Relaxed structures from a DFT study of these cases:
- off-center N on Si's site in NiSi2 (Fm-3m)
- interstitial N in NiSi2 (Fm-3m)
- off-center N on Ni's site in NiSi2 (Fm-3m)

They can include metastable forms and reference structures, such as a clean host or a free molecule. Learned potentials proposed many of the starting structures, and made any amorphous part.

A periodic cell (NNi64Si128), relaxed in r2SCAN:
193
Lattice="0 10.7726 10.7726 10.7726 0 10.7726 10.7726 10.7726 0" pbc="T T T"
Ni 2.939 2.939 0
Ni 5.459 5.459 0
Ni 8.047 8.047 0
Ni 10.541 10.541 0
Si 4.158 4.158 1.399
Si 6.748 6.748 1.379
Si 9.349 9.349 1.422
Si 1.61 1.609 1.486
Ni 2.678 0.008 2.688
Ni 0.008 2.678 2.687
Ni 5.419 2.712 2.722
Ni 2.712 5.419 2.722
Ni 8.079 5.384 2.718
Ni 5.384 8.079 2.718
Ni 10.739 8.02 2.755
Ni 8.02 10.739 2.755
Si 4.041 1.355 4.033
Si 1.355 4.041 4.033
Si 12.104 9.421 4.027
Si 9.421 12.104 4.026
Si 4.049 4.049 4.056
Si 6.747 4.043 4.074
Si 4.043 6.747 4.074
Si 6.732 6.732 4.061
Si 9.413 6.706 4.088
Si 6.706 9.412 4.088
Si 9.408 9.408 4.067
Si 12.109 12.109 4.062
Ni 2.697 2.697 5.388
Ni 8.089 2.69 5.406
Ni 5.39 5.39 5.41
Ni 10.771 5.369 5.417
Ni 2.69 8.089 5.406
Ni 8.068 8.068 5.422
Ni 5.369 10.771 5.417
Ni 10.767 10.767 5.388
Si 6.709 1.34 6.71
Si 4.039 4.039 6.744
Si 6.74 4.037 6.747
Si 1.34 6.709 6.71
Si 4.037 6.74 6.747
Si 12.122 6.744 6.724
Si 9.424 9.424 6.745
Si 12.119 9.423 6.729
Si 14.809 9.429 6.715
Si 6.744 12.122 6.723
Si 9.423 12.119 6.728
Si 12.119 12.119 6.733
Si 14.816 12.117 6.726
Si 9.429 14.809 6.715
Si 12.117 14.816 6.726
Si 9.43 4.027 6.761
Si 6.728 6.728 6.767
Si 9.425 6.721 6.754
Si 4.027 9.429 6.76
Si 6.721 9.425 6.754
Ni 8.082 5.375 8.103
Ni 5.375 8.082 8.103
Ni 10.776 8.077 8.084
Ni 8.077 10.777 8.084
Ni 13.47 10.773 8.074
Ni 10.773 13.47 8.074
Ni 16.164 13.459 8.082
Ni 13.459 16.164 8.082
Si 9.378 1.279 9.399
Si 6.734 4.028 9.438
Si 9.446 4.019 9.443
Si 12.172 4.093 9.423
Si 4.028 6.734 9.438
Si 6.729 6.729 9.435
Si 9.431 6.726 9.434
Si 12.135 6.745 9.423
Si 14.835 6.753 9.42
Si 1.279 9.378 9.398
Si 4.019 9.447 9.443
Si 6.726 9.431 9.434
Si 9.426 9.426 9.428
Si 12.125 9.429 9.426
Si 14.821 9.43 9.417
Si 17.497 9.41 9.417
Si 6.745 12.135 9.423
Si 9.429 12.125 9.426
Si 12.121 12.121 9.423
Si 14.818 12.116 9.429
Si 17.521 12.107 9.412
Si 4.093 12.172 9.422
Si 6.753 14.835 9.42
Si 9.43 14.822 9.417
Si 12.116 14.818 9.429
Si 14.811 14.812 9.423
Si 9.41 17.497 9.417
Si 12.107 17.521 9.412
Ni 10.794 5.389 10.773
Ni 8.079 8.079 10.773
Ni 13.483 8.085 10.773
Ni 5.389 10.794 10.773
Ni 10.775 10.775 10.773
Ni 16.176 10.77 10.773
N 1.074 11.844 10.773
Ni 8.085 13.483 10.773
Ni 13.466 13.466 10.773
Ni 18.854 13.451 10.773
Ni 10.77 16.176 10.773
Ni 16.153 16.154 10.773
Ni 13.45 18.854 10.773
Si 9.446 4.019 12.102
Si 12.172 4.093 12.123
Si 6.729 6.729 12.111
Si 9.431 6.726 12.111
Si 12.135 6.745 12.122
Si 14.835 6.753 12.126
Si 4.019 9.447 12.102
Si 6.726 9.431 12.111
Si 9.426 9.426 12.117
Si 12.125 9.429 12.119
Si 14.821 9.43 12.128
Si 17.497 9.41 12.129
Si 6.745 12.135 12.122
Si 9.429 12.125 12.119
Si 12.121 12.121 12.123
Si 14.818 12.116 12.117
Si 17.521 12.107 12.133
Si 20.151 12.051 12.146
Si 4.093 12.172 12.123
Si 6.753 14.835 12.126
Si 9.43 14.822 12.128
Si 12.116 14.818 12.117
Si 14.811 14.812 12.122
Si 17.507 14.801 12.108
Si 9.41 17.497 12.129
Si 12.107 17.521 12.133
Si 14.8 17.507 12.108
Si 12.051 20.151 12.147
Ni 8.082 5.375 13.442
Ni 5.375 8.082 13.442
Ni 10.776 8.077 13.461
Ni 8.077 10.777 13.461
Ni 13.47 10.773 13.471
Ni 10.773 13.47 13.471
Ni 16.164 13.459 13.463
Ni 13.459 16.164 13.463
Si 9.425 6.721 14.791
Si 12.122 6.744 14.822
Si 6.721 9.425 14.791
Si 9.424 9.424 14.8
Si 12.119 9.423 14.817
Si 14.809 9.429 14.83
Si 6.744 12.122 14.822
Si 9.423 12.119 14.817
Si 12.119 12.119 14.813
Si 14.816 12.117 14.82
Si 17.482 12.112 14.835
Si 9.429 14.809 14.831
Si 12.117 14.816 14.82
Si 14.812 14.812 14.801
Si 17.512 14.81 14.798
Si 20.202 14.799 14.785
Si 12.112 17.482 14.835
Si 14.81 17.512 14.799
Si 17.501 17.501 14.778
Si 14.799 20.202 14.785
Ni 10.771 5.369 16.128
Ni 8.068 8.068 16.124
Ni 5.369 10.771 16.128
Ni 18.862 13.462 16.139
Ni 16.163 16.163 16.136
Ni 13.462 18.862 16.14
Ni 10.767 10.767 16.158
Ni 13.469 13.469 16.157
Si 9.408 9.408 17.479
Si 12.104 9.421 17.519
Si 9.421 12.104 17.519
Si 12.109 12.109 17.483
Si 14.814 12.127 17.512
Si 12.127 14.814 17.512
Si 14.822 14.822 17.489
Si 17.52 14.816 17.472
Si 14.816 17.52 17.472
Si 17.505 17.505 17.484
Si 20.185 17.479 17.457
Si 17.479 20.185 17.457
Ni 16.192 13.485 18.823
Ni 13.485 16.191 18.823
Ni 18.852 16.157 18.827
Ni 21.512 18.793 18.79
Ni 16.157 18.852 18.827
Ni 18.793 21.512 18.791
Ni 13.451 10.781 18.857
Ni 10.781 13.45 18.858
Si 12.383 12.382 20.06
Si 14.931 14.931 20.146
Si 20.122 20.122 20.123
Si 17.52 17.52 20.166

A periodic cell (NNi64Si128), relaxed in r2SCAN:
193
Lattice="0 10.7726 10.7726 10.7726 0 10.7726 10.7726 10.7726 0" pbc="T T T"
Ni 5.343 5.327 0.076
Si 1.346 1.33 1.341
Si 9.422 9.42 1.347
Si 3.959 3.92 1.445
Si 6.717 6.717 1.36
Ni 2.707 0.007 2.702
Ni 8.089 5.389 2.698
Ni 10.778 8.088 2.696
N 3.158 3.957 3.066
Si 1.494 3.964 3.912
Si 6.784 4.032 4.034
Si 6.724 6.746 4.024
Si 9.423 6.744 4.038
Si 4.003 6.801 4.01
Si 9.43 9.44 4.034
Si 12.126 9.436 4.042
Si 6.749 9.461 4.029
Si 12.142 12.143 4.048
Si 9.457 12.158 4.02
Si 4.094 1.25 4.091
Si 4.324 3.709 4.307
Ni 0.041 5.342 5.374
Ni 5.356 5.402 5.352
Ni 10.769 5.392 5.387
Ni 8.07 8.096 5.372
Ni 13.471 8.081 5.391
Ni 10.773 10.792 5.371
Ni 8.087 13.468 5.381
Ni 13.502 13.362 5.523
Si 6.746 1.33 6.748
Si 6.719 4.041 6.717
Si 9.421 4.046 6.732
Si 1.353 6.719 6.724
Si 4.026 6.745 6.721
Si 9.41 6.746 6.713
Si 12.115 6.74 6.728
Si 6.703 6.75 6.698
Si 6.728 9.436 6.726
Si 9.414 9.449 6.708
Si 12.12 9.438 6.722
Si 4.03 9.46 6.749
Si 6.73 12.133 6.728
Si 9.431 12.128 6.729
Si 9.444 14.804 6.728
Si 12.146 14.788 6.728
Si 4.036 4.043 6.78
Si 14.823 9.387 6.769
Si 14.851 12.04 6.796
Si 12.112 12.082 6.774
Ni 8.036 5.401 8.032
Ni 10.754 8.108 8.046
Ni 5.401 2.688 8.089
Ni 10.764 2.696 8.082
Ni 2.7 5.392 8.089
Ni 13.457 5.393 8.087
Ni 5.375 8.092 8.066
Ni 13.47 10.739 8.104
Ni 8.074 10.786 8.07
Ni 5.382 13.467 8.085
Ni 10.776 13.458 8.09
Ni 8.079 16.135 8.101
Ni 10.777 18.83 8.077
Si 9.427 1.34 9.427
Si 6.734 4.047 9.419
Si 9.378 4.051 9.377
Si 12.082 4.064 9.411
Si 4.04 6.745 9.423
Si 6.716 6.744 9.407
Si 9.362 6.777 9.358
Si 12.1 6.767 9.391
Si 1.345 9.419 9.425
Si 4.036 9.435 9.426
Si 6.714 9.444 9.407
Si 9.416 9.441 9.413
Si 12.1 9.434 9.411
Si 14.826 9.419 9.429
Si 17.509 9.41 9.437
Si 6.732 12.125 9.427
Si 9.422 12.125 9.42
Si 12.125 12.112 9.426
Si 14.815 12.109 9.429
Si 17.518 12.113 9.43
Si 9.433 14.799 9.436
Si 12.122 14.81 9.423
Si 14.817 14.808 9.437
Si 9.425 17.492 9.431
Si 12.124 17.503 9.434
Si 14.803 6.71 9.466
Si 4.023 12.149 9.45
Si 6.714 14.801 9.459
Ni 10.667 5.452 10.665
Ni 13.45 8.12 10.736
Ni 8.084 2.697 10.765
Ni 13.415 2.725 10.789
Ni 5.39 5.392 10.767
Ni 2.697 8.088 10.778
Ni 8.051 8.105 10.751
Ni 5.378 10.782 10.766
Ni 10.764 10.778 10.763
Ni 16.166 10.772 10.77
Ni 8.089 13.456 10.778
Ni 13.47 13.458 10.773
Ni 10.778 16.156 10.778
Ni 8.07 18.828 10.782
Ni 10.762 21.521 10.764
Si 12.006 4.173 12.001
Si 12.006 6.834 12.006
Si 9.418 4.064 12.083
Si 6.732 6.738 12.113
Si 9.395 6.766 12.101
Si 14.818 6.792 12.095
Si 4.046 9.432 12.124
Si 6.728 9.431 12.118
Si 9.418 9.427 12.099
Si 12.11 9.443 12.113
Si 14.812 9.429 12.108
Si 17.532 9.449 12.117
Si 4.059 12.129 12.133
Si 6.791 12.059 12.107
Si 9.428 12.107 12.126
Si 12.12 12.116 12.119
Si 14.819 12.115 12.123
Si 17.513 12.126 12.115
Si 20.222 12.136 12.105
Si 9.425 14.807 12.122
Si 12.121 14.807 12.122
Si 14.816 14.814 12.119
Si 17.508 14.817 12.114
Si 9.431 17.503 12.125
Si 12.122 17.507 12.122
Si 14.815 17.508 12.12
Si 12.125 20.208 12.124
Si 6.731 14.777 12.155
Ni 13.296 5.694 13.338
Ni 10.805 2.73 13.415
Ni 8.091 5.392 13.457
Ni 5.395 8.079 13.469
Ni 10.737 8.116 13.456
Ni 16.195 8.133 13.453
Ni 8.117 10.724 13.472
Ni 13.468 10.764 13.468
Ni 18.883 10.806 13.459
Ni 5.552 13.32 13.504
Ni 10.773 13.456 13.47
Ni 16.166 13.469 13.465
Ni 13.469 16.159 13.468
Si 9.459 6.712 14.809
Si 12.078 6.791 14.846
Si 6.767 9.386 14.825
Si 9.432 9.411 14.833
Si 12.107 9.43 14.814
Si 14.815 9.422 14.818
Si 9.432 12.105 14.816
Si 12.122 12.113 14.82
Si 14.813 12.123 14.812
Si 17.513 12.125 14.811
Si 9.438 14.806 14.817
Si 12.121 14.813 14.814
Si 14.816 14.81 14.816
Si 17.521 14.817 14.81
Si 20.228 14.809 14.798
Si 12.121 17.509 14.814
Si 14.818 17.5 14.817
Si 17.514 17.494 14.815
Si 14.824 20.18 14.821
Si 6.811 12.021 14.859
Ni 13.45 8.133 16.199
Ni 10.769 10.771 16.169
Ni 16.155 10.779 16.156
Ni 8.091 13.457 16.174
Ni 13.465 13.468 16.165
Ni 16.164 16.154 16.163
Ni 18.882 18.809 16.173
Ni 16.2 21.47 16.205
Si 9.435 9.409 17.512
Si 12.114 9.447 17.536
Si 9.429 12.111 17.521
Si 12.115 12.124 17.513
Si 14.81 12.123 17.513
Si 12.114 14.816 17.506
Si 14.81 14.816 17.517
Si 17.51 14.804 17.51
Si 14.814 17.496 17.513
Si 17.517 17.482 17.523
Si 20.218 17.46 17.513
Si 17.533 20.139 17.541
Ni 13.458 10.802 18.881
Ni 16.167 18.806 18.89
Ni 18.86 21.525 18.862
Si 12.102 12.13 20.218
Si 14.793 14.808 20.213
Si 17.493 17.456 20.239
Si 20.197 20.171 20.203

A periodic cell (NNi63Si128), relaxed in r2SCAN:
192
Lattice="0 10.7726 10.7726 10.7726 0 10.7726 10.7726 10.7726 0" pbc="T T T"
Ni 2.816 2.799 0.035
Si 6.768 6.783 1.342
Si 9.533 9.437 1.289
Si 4.102 4.126 1.373
Si 1.556 1.62 1.556
Ni 5.387 2.702 2.696
Ni 8.076 5.398 2.683
Ni 2.728 5.454 2.728
Ni 0.035 2.799 2.816
Si 4.011 1.346 4.011
Si 4.047 4.056 4.047
Si 6.726 4.06 4.036
Si 6.741 6.752 4.036
Si 9.446 9.434 4.021
Si 12.113 9.406 4.041
Si 6.782 9.475 4.015
Si 9.463 12.141 4.03
Si 1.373 4.126 4.102
Si 9.425 6.71 4.061
Si 4.063 6.797 4.063
Si 12.116 12.115 4.069
Ni 2.696 2.702 5.387
Ni 8.059 2.7 5.367
Ni 10.765 5.347 5.417
Ni 5.387 5.413 5.387
Ni 8.089 8.1 5.374
Ni 5.398 10.788 5.398
Ni 10.783 10.771 5.402
Ni 8.09 13.464 5.39
Si 6.661 1.35 6.661
Si 6.722 4.049 6.722
Si 9.403 4.02 6.746
Si 4.036 4.06 6.726
Si 9.423 6.736 6.727
Si 12.114 6.71 6.739
Si 4.036 6.752 6.741
Si 6.728 6.764 6.728
Si 6.735 9.432 6.735
Si 9.431 9.426 6.734
Si 12.119 9.408 6.728
Si 14.797 9.41 6.717
Si 6.742 12.128 6.742
Si 9.429 12.12 6.733
Si 12.122 12.127 6.742
Si 14.8 12.112 6.715
Si 9.43 14.82 6.734
Si 12.116 14.827 6.737
Si 1.342 6.783 6.768
Si 4.015 9.475 6.782
Ni 10.717 2.643 8.104
Ni 5.367 2.7 8.059
Ni 2.683 5.398 8.076
Ni 8.063 5.405 8.063
Ni 5.374 8.1 8.089
Ni 10.773 8.067 8.084
Ni 8.086 10.769 8.086
Ni 13.464 10.763 8.071
Ni 5.39 13.464 8.09
Ni 10.774 13.475 8.083
Si 9.273 1.258 9.273
Si 6.746 4.02 9.403
Si 12.121 4 9.444
Si 9.416 4.059 9.416
Si 4.061 6.71 9.425
Si 6.727 6.736 9.423
Si 9.427 6.718 9.427
Si 12.123 6.718 9.43
Si 14.804 6.721 9.422
Si 4.021 9.434 9.446
Si 6.734 9.426 9.431
Si 9.429 9.422 9.429
Si 12.12 9.42 9.425
Si 14.814 9.419 9.417
Si 17.496 9.41 9.397
Si 6.733 12.12 9.429
Si 9.427 12.123 9.427
Si 12.12 12.117 9.424
Si 14.805 12.116 9.414
Si 17.47 12.103 9.371
Si 6.734 14.82 9.43
Si 9.43 14.824 9.43
Si 12.123 14.819 9.431
Si 14.808 14.814 9.418
Si 9.424 17.498 9.424
Si 12.116 17.519 9.428
Si 1.289 9.437 9.533
Si 4.03 12.141 9.463
Ni 8.104 2.643 10.717
Ni 5.417 5.347 10.765
Ni 10.78 5.374 10.78
Ni 16.209 5.447 10.774
Ni 8.084 8.067 10.773
Ni 13.47 8.078 10.772
Ni 5.402 10.771 10.783
Ni 10.774 10.772 10.774
Ni 16.156 10.771 10.757
Ni 8.083 13.475 10.774
Ni 13.47 13.461 10.769
Ni 10.782 16.16 10.782
Ni 13.51 18.788 10.774
N 11.146 1.217 11.146
Si 20.361 12.182 11.975
Si 9.444 4 12.121
Si 6.739 6.71 12.114
Si 9.43 6.718 12.123
Si 12.125 6.746 12.125
Si 14.846 6.772 12.128
Si 4.041 9.406 12.113
Si 6.728 9.408 12.119
Si 9.425 9.42 12.12
Si 12.122 9.427 12.122
Si 14.82 9.437 12.116
Si 17.551 9.453 12.099
Si 4.069 12.115 12.116
Si 6.742 12.127 12.122
Si 9.424 12.117 12.12
Si 12.121 12.12 12.121
Si 14.822 12.112 12.115
Si 17.524 12.114 12.094
Si 6.737 14.827 12.116
Si 9.431 14.819 12.123
Si 12.121 14.805 12.121
Si 14.824 14.796 12.119
Si 17.534 14.763 12.1
Si 9.428 17.519 12.116
Si 12.137 17.498 12.137
Si 14.832 17.458 12.118
Si 12.067 20.153 12.067
Si 12.164 4.116 12.164
Ni 18.969 10.817 13.377
Ni 18.855 16.127 13.448
Ni 13.425 21.521 13.425
Ni 10.772 8.078 13.47
Ni 16.194 8.128 13.467
Ni 8.071 10.763 13.464
Ni 13.465 10.773 13.465
Ni 16.168 13.45 13.462
Ni 10.769 13.461 13.47
Ni 13.471 16.132 13.471
Ni 10.774 18.788 13.51
Ni 16.158 18.824 13.46
Si 9.422 6.721 14.804
Si 12.128 6.772 14.846
Si 6.717 9.41 14.797
Si 9.417 9.419 14.814
Si 12.116 9.437 14.82
Si 14.824 9.448 14.824
Si 6.715 12.112 14.8
Si 9.414 12.116 14.805
Si 12.115 12.112 14.822
Si 14.816 12.117 14.816
Si 17.552 12.111 14.782
Si 9.418 14.814 14.808
Si 12.119 14.796 14.824
Si 14.816 14.781 14.816
Si 17.51 14.795 14.81
Si 12.118 17.458 14.832
Si 14.812 17.484 14.812
Si 17.501 17.473 14.796
Si 14.775 20.17 14.775
Si 20.201 14.856 14.861
Ni 18.838 18.823 16.133
Ni 16.101 21.528 16.101
Ni 10.774 5.447 16.209
Ni 13.467 8.128 16.194
Ni 10.757 10.771 16.156
Ni 13.462 13.45 16.168
Ni 16.157 16.137 16.157
Ni 13.46 18.824 16.158
Si 17.437 20.155 17.437
Si 9.397 9.41 17.496
Si 9.371 12.103 17.47
Si 12.094 12.114 17.524
Si 12.1 14.763 17.534
Si 14.81 14.795 17.51
Si 17.504 14.796 17.504
Si 14.796 17.473 17.501
Si 17.497 17.488 17.497
Si 20.185 17.535 17.534
Si 12.099 9.453 17.551
Si 14.782 12.111 17.552
Ni 18.718 21.506 18.718
Ni 18.844 16.148 18.844
Ni 16.133 18.823 18.838
Ni 13.448 16.127 18.855
Ni 21.516 18.886 18.891
Ni 13.377 10.817 18.969
Si 14.861 14.856 20.201
Si 17.534 17.535 20.185
Si 20.244 20.361 20.244
Si 11.975 12.182 20.361
Ni 18.891 18.886 21.516

A periodic cell (NNi64Si127), relaxed in r2SCAN:
192
Lattice="0 10.7726 10.7726 10.7726 0 10.7726 10.7726 10.7726 0" pbc="T T T"
Si 3.993 4.053 1.383
Si 6.732 6.751 1.352
Si 9.428 9.464 1.387
Ni 5.408 2.7 2.708
Ni 8.07 5.395 2.69
Ni 5.376 8.078 2.704
Ni 10.766 8.084 2.702
Ni 8.017 10.75 2.748
Ni 2.734 5.44 2.767
Si 4.021 1.355 4.014
Si 1.331 4.045 3.998
Si 4.023 4.032 4.028
Si 6.731 4.044 4.041
Si 6.721 6.729 4.043
Si 9.421 6.74 4.036
Si 9.419 9.423 4.049
Si 12.129 9.454 4.017
Si 12.11 12.112 3.955
Si 4.04 6.752 4.075
Si 6.701 9.414 4.071
Si 9.394 12.086 4.088
Ni 5.389 0.009 5.382
Ni 8.081 2.698 5.382
Ni 5.386 5.38 5.395
Ni 10.77 5.4 5.373
Ni 2.684 8.104 5.42
Ni 8.07 8.07 5.394
Ni 10.769 10.744 5.404
Ni 5.36 10.772 5.418
Ni 8.061 13.469 5.418
Ni 13.459 13.463 5.38
Si 6.725 1.353 6.722
Si 4.027 4.034 6.724
Si 6.728 4.035 6.729
Si 9.422 4.052 6.717
Si 4.036 6.733 6.733
Si 6.727 6.726 6.741
Si 9.423 6.726 6.736
Si 12.128 6.749 6.713
Si 6.73 9.422 6.739
Si 9.433 9.402 6.745
Si 12.119 9.411 6.734
Si 14.817 9.434 6.721
Si 6.739 12.111 6.741
Si 9.428 12.113 6.733
Si 12.116 12.117 6.695
Si 14.805 12.123 6.718
Si 9.422 14.823 6.744
Si 12.117 14.816 6.706
Si 1.337 6.756 6.756
Si 4.02 9.439 6.769
Ni 8.064 0.006 8.065
Ni 2.687 5.388 8.073
Ni 8.07 5.38 8.075
Ni 10.78 8.047 8.095
Ni 5.382 8.078 8.082
Ni 8.088 10.759 8.078
Ni 13.463 10.772 8.067
Ni 5.425 13.477 8.064
Ni 10.774 13.466 8.071
Ni 16.154 13.464 8.075
Si 9.396 1.352 9.397
Si 6.728 4.033 9.425
Si 9.412 4.011 9.405
Si 12.206 4.07 9.353
Si 4.036 6.73 9.427
Si 6.737 6.725 9.424
Si 9.458 6.672 9.439
Si 12.125 6.692 9.445
Si 14.825 6.743 9.424
Si 4.041 9.43 9.432
Si 6.769 9.389 9.427
Si 9.436 9.405 9.426
Si 12.124 9.416 9.422
Si 14.807 9.422 9.424
Si 17.508 9.434 9.427
Si 4.119 12.093 9.406
Si 6.748 12.113 9.421
Si 9.429 12.114 9.425
Si 12.118 12.115 9.415
Si 14.808 12.116 9.421
Si 17.494 12.117 9.424
Si 6.743 14.825 9.433
Si 9.427 14.82 9.427
Si 12.116 14.818 9.42
Si 14.808 14.815 9.42
Si 9.425 17.529 9.441
Si 12.12 17.517 9.428
Si 1.327 9.468 9.477
Ni 2.912 13.497 10.682
Ni 10.795 5.261 10.759
Ni 5.387 5.385 10.768
Ni 16.175 5.411 10.776
Ni 8.121 8.031 10.771
Ni 2.7 8.078 10.764
Ni 13.462 8.063 10.767
Ni 18.863 8.111 10.789
Ni 5.447 10.725 10.757
Ni 10.776 10.761 10.771
Ni 16.153 10.768 10.774
Ni 21.486 10.801 10.819
Ni 8.075 13.466 10.775
Ni 13.463 13.465 10.769
Ni 18.836 13.458 10.769
Ni 10.773 16.172 10.776
N 11.854 1.739 11.002
Si 11.825 3.284 11.827
Si 12.126 6.628 12.124
Si 6.74 6.726 12.117
Si 9.473 6.669 12.107
Si 14.795 6.715 12.131
Si 4.045 9.435 12.113
Si 6.763 9.394 12.109
Si 9.43 9.413 12.119
Si 12.119 9.387 12.117
Si 14.805 9.412 12.119
Si 17.49 9.425 12.136
Si 4.055 12.103 12.117
Si 6.712 12.117 12.119
Si 9.424 12.114 12.115
Si 12.117 12.113 12.113
Si 14.81 12.115 12.119
Si 17.512 12.108 12.128
Si 6.713 14.817 12.121
Si 9.419 14.82 12.12
Si 12.118 14.821 12.114
Si 14.81 14.816 12.117
Si 17.503 14.812 12.116
Si 9.425 17.518 12.126
Si 12.117 17.546 12.119
Si 14.819 17.516 12.11
Si 12.124 20.259 12.133
Si 9.395 4.015 12.152
Si 20.154 12.111 12.201
Ni 5.401 8.075 13.458
Ni 10.77 8.057 13.455
Ni 2.753 10.735 13.486
Ni 8.073 10.771 13.458
Ni 13.459 10.762 13.463
Ni 10.772 13.468 13.463
Ni 16.165 13.464 13.463
Ni 13.464 16.178 13.457
Ni 18.838 16.168 13.468
Ni 21.412 13.487 13.617
Si 9.427 6.73 14.814
Si 12.12 6.73 14.824
Si 6.729 9.43 14.809
Si 9.429 9.418 14.797
Si 12.111 9.41 14.808
Si 14.804 9.422 14.824
Si 6.734 12.123 14.81
Si 9.42 12.118 14.805
Si 12.119 12.118 14.805
Si 14.812 12.116 14.809
Si 17.484 12.123 14.846
Si 9.421 14.82 14.805
Si 12.121 14.824 14.803
Si 14.817 14.823 14.801
Si 17.512 14.81 14.816
Si 12.119 17.523 14.808
Si 14.819 17.518 14.805
Si 17.512 17.515 14.808
Si 14.831 20.198 14.806
Si 20.167 14.856 14.872
Ni 10.766 10.763 16.146
Ni 13.478 13.476 16.148
Ni 16.171 16.168 16.149
Ni 13.473 18.865 16.146
Ni 8.081 8.087 16.155
Ni 21.535 16.197 16.199
Si 9.423 9.433 17.51
Si 12.113 9.447 17.533
Si 9.419 12.12 17.49
Si 12.12 12.123 17.46
Si 14.809 12.136 17.529
Si 12.132 14.841 17.478
Si 14.834 14.818 17.496
Si 17.514 14.833 17.512
Si 14.832 17.532 17.485
Si 17.511 17.514 17.504
Si 20.2 17.539 17.531
Si 17.507 20.209 17.499
Ni 10.778 13.483 18.8
Ni 13.501 16.203 18.805
Ni 16.169 18.866 18.847
Ni 13.441 10.807 18.892
Ni 18.854 16.181 18.862
Ni 21.542 18.888 18.886
Si 12.087 12.187 20.104
Si 14.871 14.861 20.156
Si 17.516 17.532 20.211
Si 20.198 20.24 20.222
